Relaxed structures from a DFT study of WOCl4 adsorbed on bare TiN(100)

They can include metastable forms and reference structures, such as a clean host or a free molecule. Learned potentials proposed many of the starting structures, and made any amorphous part.

A slab (Cl4N52OTi52W), relaxed in r2SCAN+rVV10 with the first 52 atoms held:
110
Lattice="10.77 0 0 0 10.77 0 0 0 27" pbc="T T F"
N 0 0 5
Ti 2.071 0.414 5
N 4.142 0.828 5
Ti 6.213 1.243 5
N 8.285 1.657 5
Ti 10.356 2.071 5
N 1.657 2.485 5
Ti 3.728 2.9 5
N 5.799 3.314 5
Ti 7.87 3.728 5
N 9.941 4.142 5
Ti 1.243 4.557 5
N 3.314 4.971 5
Ti 5.385 5.385 5
N 7.456 5.799 5
Ti 9.527 6.213 5
N 0.828 6.628 5
Ti 2.9 7.042 5
N 4.971 7.456 5
Ti 7.042 7.87 5
N 9.113 8.285 5
Ti 0.414 8.699 5
N 2.485 9.113 5
Ti 4.557 9.527 5
N 6.628 9.941 5
Ti 8.699 10.356 5
Ti 0 0 7.112
N 2.071 0.414 7.112
Ti 4.142 0.828 7.112
N 6.213 1.243 7.112
Ti 8.285 1.657 7.112
N 10.356 2.071 7.112
Ti 1.657 2.485 7.112
N 3.728 2.9 7.112
Ti 5.799 3.314 7.112
N 7.87 3.728 7.112
Ti 9.941 4.142 7.112
N 1.243 4.557 7.112
Ti 3.314 4.971 7.112
N 5.385 5.385 7.112
Ti 7.456 5.799 7.112
N 9.527 6.213 7.112
Ti 0.828 6.628 7.112
N 2.9 7.042 7.112
Ti 4.971 7.456 7.112
N 7.042 7.87 7.112
Ti 9.113 8.285 7.112
N 0.414 8.699 7.112
Ti 2.485 9.113 7.112
N 4.557 9.527 7.112
Ti 6.628 9.941 7.112
N 8.699 10.356 7.112
N 0 0 9.232
Ti 2.068 0.421 9.217
N 4.142 0.829 9.241
Ti 6.209 1.266 9.221
N 8.281 1.661 9.238
Ti 10.349 2.064 9.219
N 1.661 2.487 9.234
Ti 3.745 2.931 9.225
Ti 7.838 3.745 9.223
N 9.938 4.141 9.236
Ti 1.258 4.556 9.208
Ti 9.512 6.214 9.207
N 0.832 6.628 9.236
Ti 2.929 7.024 9.213
Ti 7.027 7.84 9.215
N 9.109 8.283 9.235
Ti 0.421 8.706 9.219
N 2.49 9.11 9.239
Ti 4.561 9.503 9.221
N 6.628 9.94 9.24
Ti 8.702 10.35 9.219
N 5.796 3.318 9.263
N 3.322 4.974 9.27
N 7.449 5.796 9.27
N 4.973 7.456 9.252
Ti 5.386 5.382 9.381
Ti 0.002 -0.001 11.229
Ti 4.133 0.818 11.227
Ti 8.298 1.651 11.227
Ti 1.65 2.475 11.221
Ti 9.945 4.133 11.215
Ti 0.823 6.635 11.214
Ti 9.12 8.297 11.22
Ti 2.479 9.117 11.227
Ti 6.631 9.948 11.225
N 6.221 1.214 11.33
N 3.713 2.878 11.33
N 7.892 3.714 11.328
N 1.216 4.549 11.31
N 9.555 6.217 11.309
N 2.874 7.057 11.316
N 7.06 7.894 11.317
N 4.55 9.552 11.347
N 2.068 0.413 11.37
N 10.357 2.068 11.373
Ti 5.81 3.251 11.384
Ti 3.268 4.963 11.401
N 5.384 5.39 11.427
Ti 7.502 5.807 11.403
Ti 4.966 7.498 11.388
N 0.415 8.7 11.372
N 8.702 10.355 11.371
O 4.988 7.378 13.413
W 5.341 5.63 13.554
Cl 5.837 3.134 13.834
Cl 3.034 4.978 13.818
Cl 7.72 5.916 13.819
Cl 5.325 5.707 15.902

A slab (Cl4N52OTi52W), relaxed in rev-vdW-DF2 with the first 52 atoms held:
110
Lattice="10.7851 0 0 0 10.7851 0 0 0 27.0378" pbc="T T F"
N 0 0 5.007
Ti 2.074 0.415 5.007
N 4.148 0.829 5.007
Ti 6.222 1.245 5.007
N 8.297 1.659 5.007
Ti 10.37 2.074 5.007
N 1.659 2.489 5.007
Ti 3.733 2.904 5.007
N 5.807 3.319 5.007
Ti 7.881 3.733 5.007
N 9.955 4.148 5.007
Ti 1.245 4.563 5.007
N 3.319 4.978 5.007
Ti 5.393 5.393 5.007
N 7.466 5.807 5.007
Ti 9.54 6.222 5.007
N 0.829 6.637 5.007
Ti 2.904 7.052 5.007
N 4.978 7.466 5.007
Ti 7.052 7.881 5.007
N 9.126 8.297 5.007
Ti 0.415 8.711 5.007
N 2.489 9.126 5.007
Ti 4.563 9.54 5.007
N 6.637 9.955 5.007
Ti 8.711 10.37 5.007
Ti 0 0 7.122
N 2.074 0.415 7.122
Ti 4.148 0.829 7.122
N 6.222 1.245 7.122
Ti 8.297 1.659 7.122
N 10.37 2.074 7.122
Ti 1.659 2.489 7.122
N 3.733 2.904 7.122
Ti 5.807 3.319 7.122
N 7.881 3.733 7.122
Ti 9.955 4.148 7.122
N 1.245 4.563 7.122
Ti 3.319 4.978 7.122
N 5.393 5.393 7.122
Ti 7.466 5.807 7.122
N 9.54 6.222 7.122
Ti 0.829 6.637 7.122
N 2.904 7.052 7.122
Ti 4.978 7.466 7.122
N 7.052 7.881 7.122
Ti 9.126 8.297 7.122
N 0.415 8.711 7.122
Ti 2.489 9.126 7.122
N 4.563 9.54 7.122
Ti 6.637 9.955 7.122
N 8.711 10.37 7.122
N 0 0 9.246
Ti 2.071 0.42 9.225
Ti 6.218 1.267 9.23
Ti 10.364 2.067 9.227
N 1.663 2.49 9.247
Ti 3.751 2.935 9.235
Ti 7.848 3.75 9.234
N 9.952 4.146 9.248
Ti 1.26 4.562 9.217
Ti 9.525 6.222 9.217
N 0.833 6.637 9.248
Ti 2.934 7.034 9.225
Ti 7.036 7.851 9.226
N 9.122 8.294 9.248
Ti 0.421 8.718 9.226
Ti 4.568 9.516 9.23
Ti 8.714 10.365 9.227
N 4.147 0.83 9.254
N 8.293 1.663 9.251
N 5.804 3.324 9.275
N 3.326 4.981 9.278
N 7.459 5.804 9.278
N 4.981 7.465 9.265
N 2.493 9.122 9.252
N 6.637 9.954 9.253
Ti 5.393 5.39 9.399
Ti 0.001 -0.001 11.243
Ti 4.138 0.819 11.24
Ti 8.31 1.654 11.241
Ti 1.653 2.476 11.234
Ti 9.961 4.138 11.229
Ti 0.823 6.646 11.228
Ti 9.132 8.309 11.234
Ti 2.482 9.129 11.241
Ti 6.641 9.963 11.239
N 6.229 1.217 11.347
N 3.718 2.882 11.348
N 7.903 3.719 11.347
N 1.217 4.555 11.326
N 9.569 6.226 11.326
N 2.878 7.066 11.334
N 7.071 7.905 11.335
N 2.071 0.413 11.384
N 10.371 2.07 11.387
Ti 5.818 3.255 11.396
Ti 3.27 4.969 11.406
N 5.391 5.398 11.448
Ti 7.515 5.815 11.406
Ti 4.972 7.51 11.402
N 0.415 8.712 11.386
N 4.556 9.565 11.361
N 8.714 10.37 11.385
O 4.993 7.395 13.437
W 5.346 5.631 13.57
Cl 3.032 4.982 13.834
Cl 7.731 5.921 13.834
Cl 5.843 3.134 13.853
Cl 5.331 5.705 15.924

A slab (Cl4N52OTi52W), relaxed in vdW-DF2 with the first 52 atoms held:
110
Lattice="11.0371 0 0 0 11.0371 0 0 0 27.6696" pbc="T T F"
N 0 0 5.124
Ti 2.122 0.424 5.124
N 4.245 0.849 5.124
Ti 6.367 1.274 5.124
N 8.491 1.698 5.124
Ti 10.613 2.122 5.124
N 1.698 2.547 5.124
Ti 3.821 2.972 5.124
N 5.943 3.396 5.124
Ti 8.065 3.821 5.124
N 10.188 4.245 5.124
Ti 1.274 4.67 5.124
N 3.396 5.094 5.124
Ti 5.519 5.519 5.124
N 7.641 5.943 5.124
Ti 9.763 6.367 5.124
N 0.849 6.792 5.124
Ti 2.972 7.217 5.124
N 5.094 7.641 5.124
Ti 7.217 8.065 5.124
N 9.339 8.491 5.124
Ti 0.424 8.915 5.124
N 2.547 9.339 5.124
Ti 4.67 9.763 5.124
N 6.792 10.188 5.124
Ti 8.915 10.613 5.124
Ti 0 0 7.288
N 2.122 0.424 7.288
Ti 4.245 0.849 7.288
N 6.367 1.274 7.288
Ti 8.491 1.698 7.288
N 10.613 2.122 7.288
Ti 1.698 2.547 7.288
N 3.821 2.972 7.288
Ti 5.943 3.396 7.288
N 8.065 3.821 7.288
Ti 10.188 4.245 7.288
N 1.274 4.67 7.288
Ti 3.396 5.094 7.288
N 5.519 5.519 7.288
Ti 7.641 5.943 7.288
N 9.763 6.367 7.288
Ti 0.849 6.792 7.288
N 2.972 7.217 7.288
Ti 5.094 7.641 7.288
N 7.217 8.065 7.288
Ti 9.339 8.491 7.288
N 0.424 8.915 7.288
Ti 2.547 9.339 7.288
N 4.67 9.763 7.288
Ti 6.792 10.188 7.288
N 8.915 10.613 7.288
Ti 2.117 0.431 9.436
Ti 6.363 1.305 9.448
Ti 10.606 2.112 9.438
Ti 1.296 4.668 9.436
Ti 9.741 6.369 9.435
Ti 0.43 8.924 9.437
Ti 4.674 9.733 9.446
Ti 8.92 10.606 9.437
N 0 0 9.468
N 4.244 0.849 9.478
N 8.487 1.703 9.475
N 1.703 2.549 9.471
Ti 3.845 3.016 9.464
N 5.939 3.404 9.505
Ti 8.02 3.847 9.462
N 10.186 4.243 9.473
N 3.407 5.098 9.509
N 7.63 5.938 9.509
N 0.851 6.793 9.472
Ti 3.014 7.19 9.454
N 5.098 7.636 9.497
Ti 7.195 8.021 9.455
N 9.333 8.488 9.471
N 2.551 9.334 9.476
N 6.792 10.188 9.477
Ti 5.52 5.513 9.675
Ti 0.003 -0.001 11.509
Ti 4.225 0.822 11.503
Ti 8.517 1.697 11.506
Ti 1.695 2.526 11.5
Ti 10.206 4.23 11.492
Ti 0.83 6.808 11.49
Ti 9.339 8.512 11.498
Ti 2.529 9.337 11.506
Ti 6.804 10.212 11.502
N 2.116 0.422 11.635
N 6.377 1.243 11.607
N 10.616 2.116 11.638
N 3.803 2.945 11.606
N 8.092 3.804 11.606
N 1.246 4.66 11.584
N 9.792 6.373 11.583
N 2.939 7.234 11.594
N 7.238 8.096 11.594
N 0.422 8.919 11.637
N 4.661 9.789 11.623
N 8.921 10.614 11.635
Ti 5.954 3.285 11.676
Ti 3.312 5.088 11.697
Ti 7.723 5.947 11.699
Ti 5.09 7.734 11.672
N 5.517 5.524 11.77
O 5.117 7.557 13.76
W 5.468 5.792 13.954
Cl 5.978 3.208 14.188
Cl 3.09 5.113 14.189
Cl 7.925 6.072 14.19
Cl 5.462 5.823 16.346
